Relaxed crystal structures

Ca2HfTiO6 (P21/c), relaxed in r2SCAN:
{"group": "P2_1/n", "cell": {"a": 5.458, "b": 5.6, "c": 7.797, "beta": 90.21}, "sites": [["Ca", "4e", 0.4883, 0.0479, 0.2501], ["Ti", "2a", 0, 0, 0], ["Hf", "2d", 0, 0, 0.5], ["O", "4e", 0.5915, 0.4712, 0.2572], ["O", "4e", 0.1965, 0.2883, 0.0489], ["O", "4e", 0.2111, 0.3009, 0.4523]]}

CaLaAlTiO6 (Pc), relaxed in r2SCAN:
{"group": "Pn", "cell": {"a": 5.396, "b": 5.395, "c": 7.614, "beta": 89.96}, "sites": [["Ca", "2a", 0.496, 0.2741, 0.25], ["La", "2a", 0.5046, 0.2367, 0.7508], ["Ti", "2a", 0.0019, 0.249, 0.0011], ["Al", "2a", 0.002, 0.2492, 0.5], ["O", "2a", 0.5563, 0.741, 0.2471], ["O", "2a", 0.4387, 0.756, 0.7533], ["O", "2a", 0.236, 0.5232, 0.0287], ["O", "2a", 0.7738, 0.9724, 0.9671], ["O", "2a", 0.2297, 0.5164, 0.4717], ["O", "2a", 0.7806, 0.9775, 0.5331]]}

CaLaAlTiO6 (R3), relaxed in r2SCAN:
{"group": "R3", "cell": {"a": 5.404, "c": 13.144}, "sites": [["Ca", "3a", 0, 0, 0.252], ["La", "3a", 0, 0, 0.751], ["Ti", "3a", 0, 0, 0.0012], ["Al", "3a", 0, 0, 0.5018], ["O", "9b", 0.5532, 0.9954, 0.2508], ["O", "9b", 0.4544, 0.0044, 0.7528]]}

CaNdAlTiO6 (Pc), relaxed in r2SCAN:
{"group": "Pn", "cell": {"a": 5.358, "b": 5.382, "c": 7.578, "beta": 89.94}, "sites": [["Ca", "2a", 0.494, 0.2803, 0.25], ["Nd", "2a", 0.5073, 0.2199, 0.751], ["Ti", "2a", 0.0006, 0.2526, 0.0011], ["Al", "2a", 0.0009, 0.251, 0.5004], ["O", "2a", 0.5662, 0.7376, 0.2471], ["O", "2a", 0.4326, 0.7609, 0.7536], ["O", "2a", 0.2245, 0.5329, 0.0346], ["O", "2a", 0.7766, 0.9673, 0.9639], ["O", "2a", 0.2177, 0.5264, 0.4662], ["O", "2a", 0.7832, 0.973, 0.5367]]}

Ca2TiGeO6 (P21/c), relaxed in r2SCAN:
{"group": "P2_1/n", "cell": {"a": 5.315, "b": 5.362, "c": 7.536, "beta": 89.94}, "sites": [["Ca", "4e", 0.493, 0.035, 0.2495], ["Ti", "2a", 0, 0, 0], ["Ge", "2d", 0, 0, 0.5], ["O", "4e", 0.5683, 0.4867, 0.2459], ["O", "4e", 0.2183, 0.2894, 0.0357], ["O", "4e", 0.2095, 0.2817, 0.4645]]}

Ca2TiSiO6 (P21/c), relaxed in r2SCAN:
{"group": "P2_1/n", "cell": {"a": 5.235, "b": 5.233, "c": 7.392, "beta": 89.92}, "sites": [["Ca", "4e", 0.4966, 0.0184, 0.2495], ["Ti", "2a", 0, 0, 0], ["Si", "2d", 0, 0, 0.5], ["O", "4e", 0.5511, 0.4945, 0.2392], ["O", "4e", 0.2378, 0.2837, 0.0265], ["O", "4e", 0.2154, 0.2632, 0.4736]]}

CaSmAlTiO6 (Pc), relaxed in r2SCAN:
{"group": "Pn", "cell": {"a": 5.32, "b": 5.385, "c": 7.545, "beta": 89.93}, "sites": [["Ca", "2a", 0.493, 0.2852, 0.25], ["Sm", "2a", 0.5096, 0.2082, 0.751], ["Ti", "2a", 0.0004, 0.2544, 0.0012], ["Al", "2a", 0.0009, 0.2521, 0.5005], ["O", "2a", 0.5752, 0.7345, 0.247], ["O", "2a", 0.4298, 0.7653, 0.7536], ["O", "2a", 0.2159, 0.5409, 0.0391], ["O", "2a", 0.78, 0.9637, 0.9621], ["O", "2a", 0.209, 0.5344, 0.4617], ["O", "2a", 0.7865, 0.9692, 0.5384]]}

CaYAlTiO6 (P21), relaxed in r2SCAN:
{"group": "P2_1", "cell": {"a": 5.265, "b": 5.383, "c": 7.517, "beta": 89.92}, "sites": [["Ca", "2a", 0.2419, 0.043, -0.0006], ["Y", "2a", 0.2617, 0.9485, 0.5], ["Ti", "2a", 0.7565, 0.0014, 0.7589], ["Al", "2a", 0.7524, -0.0003, 0.2501], ["O", "2a", 0.3225, 0.4833, 0.9957], ["O", "2a", 0.1626, 0.5254, 0.5035], ["O", "2a", 0.9549, 0.3004, 0.784], ["O", "2a", 0.5356, 0.7096, 0.6998], ["O", "2a", 0.9525, 0.2943, 0.2159], ["O", "2a", 0.5456, 0.715, 0.3005]]}

CaYAlGeO6 (P21), relaxed in r2SCAN:
{"group": "P2_1", "cell": {"a": 5.225, "b": 5.296, "c": 7.433, "beta": 90.01}, "sites": [["Ca", "2a", 0.2409, 0.043, -0.0002], ["Y", "2a", 0.2577, 0.9587, 0.5001], ["Ge", "2a", 0.7524, 0.0055, 0.7552], ["Al", "2a", 0.7528, 0.0049, 0.2451], ["O", "2a", 0.3198, 0.4904, 1.001], ["O", "2a", 0.1741, 0.5227, 0.4997], ["O", "2a", 0.9549, 0.2985, 0.7794], ["O", "2a", 0.5369, 0.7221, 0.7034], ["O", "2a", 0.9577, 0.3001, 0.2209], ["O", "2a", 0.5353, 0.7198, 0.2966]]}

CaYAlGeO6 (Pc), relaxed in r2SCAN:
{"group": "Pn", "cell": {"a": 5.223, "b": 5.309, "c": 7.412, "beta": 90.01}, "sites": [["Ca", "2a", 0.491, 0.2872, 0.25], ["Y", "2a", 0.5102, 0.1989, 0.7503], ["Ge", "2a", -0.0012, 0.2545, 0.0001], ["Al", "2a", -0.0009, 0.2547, 0.4997], ["O", "2a", 0.5807, 0.7347, 0.2507], ["O", "2a", 0.4294, 0.7687, 0.7493], ["O", "2a", 0.2033, 0.5425, 0.0416], ["O", "2a", 0.7839, 0.9671, 0.9618], ["O", "2a", 0.2059, 0.5439, 0.4579], ["O", "2a", 0.7821, 0.9646, 0.5373]]}

CaYAlTiO6 (P-1), relaxed in r2SCAN:
{"group": "P-1", "cell": {"a": 5.271, "b": 5.392, "c": 7.488, "alpha": 90.08, "beta": 89.92, "gamma": 89.75}, "sites": [["Ca", "2i", 0.4891, 0.0442, 0.2493], ["Y", "2i", 0.0106, 0.5519, 0.2503], ["Ti", "1a", 0, 0, 0], ["Ti", "1h", 0.5, 0.5, 0.5], ["Al", "1b", 0, 0, 0.5], ["Al", "1e", 0.5, 0.5, 0], ["O", "2i", 0.5859, 0.4826, 0.2465], ["O", "2i", 0.9214, 0.9751, 0.2536], ["O", "2i", 0.2065, 0.2997, 0.042], ["O", "2i", 0.2832, 0.7877, 0.4554], ["O", "2i", 0.1991, 0.2936, 0.4577], ["O", "2i", 0.2887, 0.7825, 0.0442]]}
